Relaxed surfaces of HfSiO4 (I41/amd)

Miller indices refer to the conventional cell with roughly a = 6.6 Å, c = 6.0 Å. A slab's termination, or an adsorbate's site, needn't be the most stable one. Unless it was free, the lattice is the bulk crystal's, which may come from another functional.

A (100) slab (6 Hf, 24 O and 6 Si atoms), relaxed in r2SCAN:
36
Lattice="5.9715 0 0 0 6.582 0 0 0 24.0123" pbc="T T F"
O 0.5 1.645 7.547
O 5.471 4.936 7.547
O 4.11 0.461 8.591
Si 5.257 1.645 8.597
O 4.11 2.83 8.591
O 1.861 3.752 8.591
Si 0.715 4.936 8.597
O 1.861 6.121 8.591
Hf 2.174 1.645 8.77
Hf 3.798 4.936 8.77
O 0.262 1.645 9.947
O 5.71 4.936 9.947
O 2.625 1.645 10.795
O 3.347 4.936 10.795
O 4.783 0.424 12.006
Hf 0.703 1.645 12.006
Si 3.715 1.645 12.006
O 4.783 2.867 12.006
O 1.188 3.715 12.006
Si 2.257 4.936 12.006
Hf 5.269 4.936 12.006
O 1.188 6.158 12.006
O 2.625 1.645 13.217
O 3.347 4.936 13.217
O 0.262 1.645 14.065
O 5.71 4.936 14.065
Hf 2.174 1.645 15.242
Hf 3.798 4.936 15.242
O 4.11 0.461 15.421
Si 5.257 1.645 15.415
O 4.11 2.83 15.421
O 1.861 3.752 15.421
Si 0.715 4.936 15.415
O 1.861 6.121 15.421
O 0.5 1.645 16.465
O 5.471 4.936 16.465

A (100) slab with CO added as an adsorbate (1 C, 6 Hf, 25 O and 6 Si atoms), relaxed in r2SCAN with the first 22 atoms held:
38
Lattice="5.9715 0 0 0 6.582 0 0 0 24.0123" pbc="T T F"
O 0.5 1.645 6.297
O 5.471 4.936 6.297
O 4.11 0.461 7.341
Si 5.257 1.645 7.347
O 4.11 2.83 7.341
O 1.861 3.752 7.341
Si 0.715 4.936 7.347
O 1.861 6.121 7.341
Hf 2.174 1.645 7.52
Hf 3.798 4.936 7.52
O 0.262 1.645 8.697
O 5.71 4.936 8.697
O 2.625 1.645 9.545
O 3.347 4.936 9.545
O 4.783 0.424 10.756
Hf 0.703 1.645 10.756
Si 3.715 1.645 10.756
O 4.783 2.867 10.756
O 1.188 3.715 10.756
Si 2.257 4.936 10.756
Hf 5.269 4.936 10.756
O 1.188 6.158 10.756
O 2.631 1.646 11.969
O 3.344 4.936 11.97
O 0.26 1.645 12.823
O 5.696 4.936 12.809
Hf 2.194 1.646 13.982
Hf 3.814 4.937 14.022
O 1.871 3.741 14.1
Si 0.745 4.937 14.115
O 1.871 6.132 14.1
O 4.131 0.461 14.213
Si 5.28 1.645 14.185
O 4.131 2.83 14.213
O 0.534 1.646 15.229
O 5.565 4.936 15.225
C 3.309 4.929 16.48
O 3.261 4.921 17.601

A (100) slab with H2O added as an adsorbate (2 H, 6 Hf, 25 O and 6 Si atoms), relaxed in r2SCAN with the first 22 atoms held:
39
Lattice="5.9715 0 0 0 6.582 0 0 0 24.0123" pbc="T T F"
O 0.5 1.645 6.297
O 5.471 4.936 6.297
O 4.11 0.461 7.341
Si 5.257 1.645 7.347
O 4.11 2.83 7.341
O 1.861 3.752 7.341
Si 0.715 4.936 7.347
O 1.861 6.121 7.341
Hf 2.174 1.645 7.52
Hf 3.798 4.936 7.52
O 0.262 1.645 8.697
O 5.71 4.936 8.697
O 2.625 1.645 9.545
O 3.347 4.936 9.545
O 4.783 0.424 10.756
Hf 0.703 1.645 10.756
Si 3.715 1.645 10.756
O 4.783 2.867 10.756
O 1.188 3.715 10.756
Si 2.257 4.936 10.756
Hf 5.269 4.936 10.756
O 1.188 6.158 10.756
O 2.628 1.649 11.969
O 3.34 4.933 11.967
O 0.283 1.654 12.818
O 5.705 4.928 12.822
Hf 2.169 1.639 14.028
Hf 3.769 4.942 13.976
O 4.104 0.444 14.058
Si 5.218 1.644 14.107
O 4.096 2.841 14.105
O 1.835 3.751 14.22
Si 0.686 4.934 14.18
O 1.83 6.122 14.194
O 0.373 1.643 15.242
O 5.435 4.935 15.23
O 2.632 1.612 16.272
H 1.703 1.781 16.533
H 3.212 2.276 16.656
